Relaxed surfaces of Ni5Cu3W (Pmm2)

Miller indices refer to the conventional cell with roughly a = 3.5 Å, b = 7.6 Å, c = 7.6 Å. A slab's termination, or an adsorbate's site, needn't be the most stable one. Unless it was free, the lattice is the bulk crystal's, which may come from another functional.

A (001) slab (6 Cu, 10 Ni and 2 W atoms), relaxed in RPBE with the first 9 atoms held:
18
Lattice="3.5897 0 0 0 7.7596 0 0 0 21.2495" pbc="T T F"
Cu 0 2.54 6.171
Cu 0 5.22 6.171
Ni 0 0 6.254
Cu 1.795 3.88 7.345
Ni 1.795 1.28 7.426
Ni 1.795 6.48 7.426
W 0 0 8.681
Ni 0 2.586 8.738
Ni 0 5.173 8.738
Ni 1.795 1.298 10.011
Ni 1.795 6.462 10.011
W 1.795 3.88 10.053
Ni 0 0 11.28
Ni 0 2.581 11.316
Ni 0 5.179 11.316
Cu 1.795 1.279 12.533
Cu 1.795 6.481 12.533
Cu 1.795 3.88 12.618

A (001) slab with H added as an adsorbate (12 Cu, 1 H, 20 Ni and 4 W atoms), relaxed in RPBE with the first 18 atoms held:
37
Lattice="7.1794 0 0 0 7.7596 0 0 0 21.2495" pbc="T T F"
Cu 1.795 1.281 6.224
Cu 5.385 1.281 6.224
Cu 1.795 3.88 6.155
Cu 5.385 3.88 6.155
Cu 1.795 6.479 6.224
Cu 5.385 6.479 6.224
Ni 0 2.583 7.447
Ni 3.59 2.583 7.447
Ni 0 5.177 7.447
Ni 3.59 5.177 7.447
Ni 0 0 7.474
Ni 3.59 0 7.474
Ni 1.795 1.295 8.746
Ni 5.385 1.295 8.746
W 1.795 3.88 8.73
W 5.385 3.88 8.73
Ni 1.795 6.465 8.746
Ni 5.385 6.465 8.746
Ni 0.008 2.589 10.025
Ni 3.582 2.589 10.025
Ni 0.008 5.171 10.025
Ni 3.582 5.171 10.025
W 3.602 0 10.071
W 7.167 0 10.071
Ni 5.385 1.28 11.323
Ni 5.385 6.48 11.323
Ni 1.795 1.278 11.361
Cu 1.795 3.88 11.423
Cu 5.385 3.88 11.393
Ni 1.795 6.481 11.361
Ni 3.611 0 12.509
Ni 7.158 0 12.509
Cu 3.617 2.557 12.587
Cu 7.152 2.557 12.587
Cu 3.617 5.203 12.587
Cu 7.152 5.203 12.587
H 1.795 7.758 12.624

A (001) slab with H added as an adsorbate (12 Cu, 1 H, 20 Ni and 4 W atoms), relaxed in RPBE with the first 18 atoms held:
37
Lattice="7.1794 0 0 0 7.7596 0 0 0 21.2495" pbc="T T F"
Cu 1.795 1.281 6.224
Cu 5.385 1.281 6.224
Cu 1.795 3.88 6.155
Cu 5.385 3.88 6.155
Cu 1.795 6.479 6.224
Cu 5.385 6.479 6.224
Ni 0 2.583 7.447
Ni 3.59 2.583 7.447
Ni 0 5.177 7.447
Ni 3.59 5.177 7.447
Ni 0 0 7.474
Ni 3.59 0 7.474
Ni 1.795 1.295 8.746
Ni 5.385 1.295 8.746
W 1.795 3.88 8.73
W 5.385 3.88 8.73
Ni 1.795 6.465 8.746
Ni 5.385 6.465 8.746
Ni 3.59 2.588 10.021
Ni 7.175 2.589 10.022
Ni 0.001 5.161 10.011
Ni 3.601 5.17 10.024
W 3.592 0.001 10.082
W 7.175 0 10.076
Ni 1.779 1.276 11.321
Ni 5.385 1.279 11.324
Ni 1.796 6.477 11.306
Cu 1.789 3.863 11.399
Cu 5.378 3.861 11.411
Ni 5.389 6.465 11.392
Ni 3.549 0.002 12.501
Ni 0.031 7.755 12.529
Cu 0.009 2.533 12.587
Cu 3.577 2.53 12.585
Cu 0.034 5.184 12.591
Cu 3.541 5.2 12.579
H 6.108 6.58 12.935

A (001) slab with H added as an adsorbate (12 Cu, 1 H, 20 Ni and 4 W atoms), relaxed in RPBE with the first 18 atoms held:
37
Lattice="7.1794 0 0 0 7.7596 0 0 0 21.2495" pbc="T T F"
Cu 0 2.54 6.171
Cu 3.59 2.54 6.171
Cu 0 5.22 6.171
Cu 3.59 5.22 6.171
Ni 0 0 6.254
Ni 3.59 0 6.254
Cu 1.795 3.88 7.345
Cu 5.385 3.88 7.345
Ni 1.795 1.28 7.426
Ni 5.385 1.28 7.426
Ni 1.795 6.48 7.426
Ni 5.385 6.48 7.426
W 0 0 8.681
W 3.59 0 8.681
Ni 0 2.586 8.738
Ni 3.59 2.586 8.738
Ni 0 5.173 8.738
Ni 3.59 5.173 8.738
Ni 1.797 1.295 9.997
Ni 5.382 1.295 9.997
W 1.783 3.883 10.048
W 5.397 3.883 10.048
Ni 1.777 6.467 10.007
Ni 5.403 6.467 10.007
Ni 3.59 2.58 11.292
Ni 0 5.174 11.328
Ni 3.59 5.186 11.288
Ni 3.59 7.747 11.263
Ni 0 0.005 11.362
Ni 0 2.578 11.38
Cu 1.863 1.267 12.537
Cu 5.316 1.267 12.537
Cu 1.827 6.462 12.537
Cu 5.353 6.462 12.537
H 0 1.243 12.573
Cu 1.836 3.897 12.61
Cu 5.344 3.897 12.61

A (001) slab with H added as an adsorbate (12 Cu, 1 H, 20 Ni and 4 W atoms), relaxed in RPBE with the first 18 atoms held:
37
Lattice="7.1794 0 0 0 7.7596 0 0 0 21.2495" pbc="T T F"
Cu 0 2.54 6.171
Cu 3.59 2.54 6.171
Cu 0 5.22 6.171
Cu 3.59 5.22 6.171
Ni 0 0 6.254
Ni 3.59 0 6.254
Cu 1.795 3.88 7.345
Cu 5.385 3.88 7.345
Ni 1.795 1.28 7.426
Ni 5.385 1.28 7.426
Ni 1.795 6.48 7.426
Ni 5.385 6.48 7.426
W 0 0 8.681
W 3.59 0 8.681
Ni 0 2.586 8.738
Ni 3.59 2.586 8.738
Ni 0 5.173 8.738
Ni 3.59 5.173 8.738
Ni 1.792 1.298 10.004
Ni 5.387 1.298 10.004
Ni 1.792 6.462 10.004
Ni 5.387 6.462 10.004
W 1.8 3.88 10.056
W 5.379 3.88 10.056
Ni 3.59 0 11.264
Ni 0 2.604 11.302
Ni 3.59 2.558 11.327
Ni 0 5.155 11.302
Ni 3.59 5.202 11.327
Ni 0 0 11.352
Cu 1.768 1.272 12.543
Cu 5.411 1.272 12.543
Cu 1.768 6.488 12.543
Cu 5.411 6.488 12.543
Cu 1.808 3.88 12.617
Cu 5.372 3.88 12.617
H 0 0 12.973

A (001) slab with OH added as an adsorbate (12 Cu, 1 H, 20 Ni, 1 O and 4 W atoms), relaxed in RPBE with the first 18 atoms held:
38
Lattice="7.1794 0 0 0 7.7596 0 0 0 21.2495" pbc="T T F"
Cu 1.795 1.281 6.224
Cu 5.385 1.281 6.224
Cu 1.795 3.88 6.155
Cu 5.385 3.88 6.155
Cu 1.795 6.479 6.224
Cu 5.385 6.479 6.224
Ni 0 2.583 7.447
Ni 3.59 2.583 7.447
Ni 0 5.177 7.447
Ni 3.59 5.177 7.447
Ni 0 0 7.474
Ni 3.59 0 7.474
Ni 1.795 1.295 8.746
Ni 5.385 1.295 8.746
W 1.795 3.88 8.73
W 5.385 3.88 8.73
Ni 1.795 6.465 8.746
Ni 5.385 6.465 8.746
Ni 3.588 2.592 10.022
Ni 7.178 2.596 10.044
Ni 0.004 5.165 10.019
Ni 3.591 5.172 10.029
W 0.003 0 10.105
W 3.585 7.755 10.081
Ni 1.803 1.265 11.321
Ni 5.373 1.267 11.306
Ni 1.784 6.48 11.327
Ni 5.404 6.486 11.32
Cu 1.795 3.882 11.406
Cu 5.387 3.886 11.398
Ni 3.604 7.755 12.504
Cu 3.601 2.537 12.568
Cu 7.162 2.603 12.648
Cu 3.595 5.225 12.577
Cu 7.175 5.228 12.563
Ni 7.148 7.754 12.629
O 0.117 1.268 14.085
H 1.036 1.273 14.406

A (001) slab with OH added as an adsorbate (12 Cu, 1 H, 20 Ni, 1 O and 4 W atoms), relaxed in RPBE with the first 18 atoms held:
38
Lattice="7.1794 0 0 0 7.7596 0 0 0 21.2495" pbc="T T F"
Cu 0 2.54 6.171
Cu 3.59 2.54 6.171
Cu 0 5.22 6.171
Cu 3.59 5.22 6.171
Ni 0 0 6.254
Ni 3.59 0 6.254
Cu 1.795 3.88 7.345
Cu 5.385 3.88 7.345
Ni 1.795 1.28 7.426
Ni 5.385 1.28 7.426
Ni 1.795 6.48 7.426
Ni 5.385 6.48 7.426
W 0 0 8.681
W 3.59 0 8.681
Ni 0 2.586 8.738
Ni 3.59 2.586 8.738
Ni 0 5.173 8.738
Ni 3.59 5.173 8.738
Ni 1.795 1.302 10.046
Ni 5.383 1.289 9.997
W 5.381 3.877 10.047
Ni 1.797 6.466 10.011
Ni 5.385 6.457 10.014
W 1.796 3.885 10.075
Ni 3.579 -0.001 11.271
Ni 3.614 2.586 11.301
Ni 7.154 2.584 11.283
Ni 0.007 5.171 11.306
Ni 3.585 5.174 11.311
Ni 0.013 7.755 11.267
Cu 5.393 1.272 12.509
Cu 1.794 6.462 12.514
Cu 5.387 6.475 12.521
Cu 1.778 1.264 12.629
Cu 5.396 3.882 12.609
Cu 1.78 3.874 12.707
O 1.781 2.496 14.163
H 2.649 2.462 14.6

A (001) slab with OH added as an adsorbate (12 Cu, 1 H, 20 Ni, 1 O and 4 W atoms), relaxed in RPBE with the first 18 atoms held:
38
Lattice="7.1794 0 0 0 7.7596 0 0 0 21.2495" pbc="T T F"
Cu 1.795 1.281 6.224
Cu 5.385 1.281 6.224
Cu 1.795 3.88 6.155
Cu 5.385 3.88 6.155
Cu 1.795 6.479 6.224
Cu 5.385 6.479 6.224
Ni 0 2.583 7.447
Ni 3.59 2.583 7.447
Ni 0 5.177 7.447
Ni 3.59 5.177 7.447
Ni 0 0 7.474
Ni 3.59 0 7.474
Ni 1.795 1.295 8.746
Ni 5.385 1.295 8.746
W 1.795 3.88 8.73
W 5.385 3.88 8.73
Ni 1.795 6.465 8.746
Ni 5.385 6.465 8.746
Ni 3.589 2.589 10.022
Ni 3.589 5.171 10.022
W 0.002 0 10.084
W 3.59 0 10.1
Ni 0 2.587 10.053
Ni 0 5.172 10.053
Ni 1.786 1.278 11.333
Ni 5.397 1.28 11.331
Ni 1.786 6.482 11.333
Ni 5.397 6.48 11.331
Cu 1.774 3.88 11.388
Cu 5.402 3.88 11.378
Ni 3.592 0 12.513
Ni 7.178 0 12.491
Cu 3.594 2.541 12.551
Cu 3.594 5.218 12.551
Cu 0.004 2.528 12.737
Cu 0.004 5.232 12.737
O 7.154 3.88 14.183
H 0.812 3.88 14.676
